Relaxed structures: Fm-3m Ca(110) on P63/mmc MgMoN2(10-12)

3 cells of Ca(110) on 2 of MgMoN2(10-12), with [001] along [1-210]; the film is strained by +4.6% and −1.1% in the plane and −1.5% along its normal. The learned potential PET-MAD placed the film on the substrate, for up to three pairs of terminations. DFT then relaxed up to 6 Å on each side of the interface, with the rest of the substrate held and the rest of the film rigid, and the same atoms of each slab alone.

The interface (Ca18Mg40Mo40N80), relaxed in r2SCAN+rVV10:
178
Lattice="5.8126 0 0 0 11.6483 0 0 0 48" pbc="T T F"
N 1.452 8.853 7.354
N 4.358 8.853 7.354
N 0 0.19 8.332
N 2.906 0.19 8.332
Mo 1.456 10.308 8.344
Mo 4.362 10.308 8.344
Mg 0 7.703 8.418
Mg 2.906 7.703 8.418
Mg 1.454 1.771 8.505
Mg 4.36 1.771 8.505
N 0.001 3.385 8.697
N 2.908 3.385 8.697
Mo 1.46 4.795 9.118
Mo 4.366 4.795 9.118
N 0 9.605 9.67
N 2.907 9.605 9.67
N 1.455 6.783 9.824
N 4.362 6.783 9.824
Mo 0.002 11.52 10.563
Mo 2.908 11.52 10.563
N 1.455 1.378 10.695
N 4.362 1.378 10.695
Mg 0.003 2.894 10.861
Mg 2.909 2.894 10.861
Mg 1.454 8.72 10.879
Mg 4.361 8.72 10.879
N 1.455 4.501 11.049
N 4.361 4.501 11.049
Mo 0.002 6.049 11.221
Mo 2.908 6.049 11.221
N 1.453 10.711 11.846
N 4.359 10.711 11.846
N 0.001 7.923 12.202
N 2.908 7.923 12.202
Mo 1.453 0.941 12.761
Mo 4.359 0.941 12.761
N 0 2.469 12.951
N 2.906 2.469 12.951
Mg 1.453 4.035 13.131
Mg 4.359 4.035 13.131
Mg 0 9.859 13.131
Mg 2.906 9.859 13.131
N 0 5.6 13.311
N 2.906 5.6 13.311
Mo 1.453 7.128 13.509
Mo 4.359 7.128 13.509
N 0 0.138 14.068
N 2.906 0.138 14.068
N 1.453 9.018 14.464
N 4.359 9.018 14.464
Mo 0 2.029 15.022
Mo 2.906 2.029 15.022
N 1.453 3.557 15.22
N 4.359 3.557 15.22
Mg 0 5.122 15.4
Mg 2.906 5.122 15.4
Mg 1.453 10.946 15.4
Mg 4.359 10.946 15.4
N 1.453 6.688 15.581
N 4.359 6.688 15.581
Mo 0 8.216 15.779
Mo 2.906 8.216 15.779
N 1.453 1.226 16.337
N 4.359 1.226 16.337
N 0 10.106 16.733
N 2.906 10.106 16.733
Mo 1.453 3.116 17.292
Mo 4.359 3.116 17.292
N 0 4.644 17.49
N 2.906 4.644 17.49
Mg 0 0.386 17.67
Mg 2.906 0.386 17.67
Mg 1.453 6.21 17.67
Mg 4.359 6.21 17.67
N 0 7.775 17.85
N 2.906 7.775 17.85
Mo 1.453 9.303 18.049
Mo 4.359 9.303 18.049
N 0 2.314 18.607
N 2.906 2.314 18.607
N 1.453 11.194 19.003
N 4.359 11.194 19.003
Mo 0 4.204 19.562
Mo 2.906 4.204 19.562
N 1.453 5.732 19.76
N 4.359 5.732 19.76
Mg 1.453 1.473 19.94
Mg 4.359 1.473 19.94
Mg 0 7.298 19.94
Mg 2.906 7.298 19.94
N 1.453 8.863 20.12
N 4.359 8.863 20.12
Mo 0 10.391 20.318
Mo 2.906 10.391 20.318
N 1.453 3.401 20.877
N 4.359 3.401 20.877
N 0 0.633 21.273
N 2.906 0.633 21.273
Mo 1.453 5.292 21.831
Mo 4.359 5.292 21.831
N 0 6.82 22.03
N 2.906 6.82 22.03
Mg 0 2.561 22.21
Mg 2.906 2.561 22.21
Mg 1.453 8.385 22.21
Mg 4.359 8.385 22.21
N 0 9.951 22.39
N 2.906 9.951 22.39
Mo 1.453 11.479 22.588
Mo 4.359 11.479 22.588
N 0 4.489 23.147
N 2.906 4.489 23.147
N 1.453 1.721 23.543
N 4.359 1.721 23.543
Mo 0 6.38 24.101
Mo 2.906 6.38 24.101
N 1.453 7.908 24.299
N 4.359 7.908 24.299
Mg 1.453 3.649 24.48
Mg 4.359 3.649 24.48
Mg 0 9.473 24.48
Mg 2.906 9.473 24.48
N 1.453 11.039 24.667
N 4.359 11.039 24.663
Mo 0.002 0.917 24.857
Mo 2.904 0.917 24.857
N 1.453 5.585 25.411
N 4.359 5.583 25.407
N 0.004 2.803 25.795
N 2.902 2.803 25.795
Mo 1.453 7.463 26.383
Mo 4.359 7.46 26.378
N 0.007 9.003 26.581
N 2.9 9.003 26.581
Mg 2.916 4.771 26.729
Mg 5.803 4.771 26.729
Mg 1.453 10.598 26.804
Mg 4.359 10.605 26.761
N 0.001 0.483 26.953
N 2.905 0.483 26.953
Mo 1.453 2.009 27.116
Mo 4.359 2.01 27.1
N 2.925 6.692 27.724
N 5.794 6.692 27.724
N 1.453 3.933 28.01
N 4.359 3.928 28
Mo 2.945 8.636 28.551
Mo 5.774 8.636 28.551
N 4.359 10.074 28.918
Mg 1.453 5.853 28.997
N 1.453 10.118 29.009
Mg 2.93 0.077 29.097
Mg 5.789 0.077 29.098
N 4.359 1.683 29.234
N 1.453 1.697 29.314
Mo 2.929 3.243 29.28
Mo 5.79 3.243 29.28
Mg 4.359 5.953 29.253
N 0.008 4.775 30.41
N 2.899 4.775 30.41
Ca 1.454 9.607 31.33
Ca 1.454 1.805 31.667
Ca 1.453 5.828 31.858
Ca 4.359 4.26 32.228
Ca 4.36 0.325 33.333
Ca 4.36 8.137 33.37
Ca 1.454 2.906 35.144
Ca 1.454 10.539 35.099
Ca 1.454 6.737 35.332
Ca 4.36 1.054 37.057
Ca 4.36 4.937 37.057
Ca 4.36 8.819 37.057
Ca 1.453 2.99 38.976
Ca 1.453 6.873 38.976
Ca 1.453 10.756 38.976
Ca 4.359 1.045 40.799
Ca 4.359 4.928 40.799
Ca 4.359 8.811 40.799

The strained slab of Fm-3m Ca(110) alone (Ca18), relaxed in r2SCAN+rVV10:
18
Lattice="5.8126 0 0 0 11.6483 0 0 0 22.4" pbc="T T F"
Ca 1.46 2.853 6.509
Ca 1.459 6.735 6.501
Ca 1.46 10.619 6.504
Ca 4.364 0.914 8.313
Ca 4.365 4.798 8.311
Ca 4.365 8.68 8.31
Ca 1.458 2.861 10.224
Ca 1.458 6.743 10.221
Ca 1.458 10.626 10.221
Ca 4.364 0.922 12.157
Ca 4.364 4.804 12.157
Ca 4.364 8.687 12.157
Ca 1.456 2.858 14.076
Ca 1.456 6.741 14.076
Ca 1.456 10.624 14.076
Ca 4.363 0.913 15.899
Ca 4.363 4.796 15.899
Ca 4.363 8.679 15.899
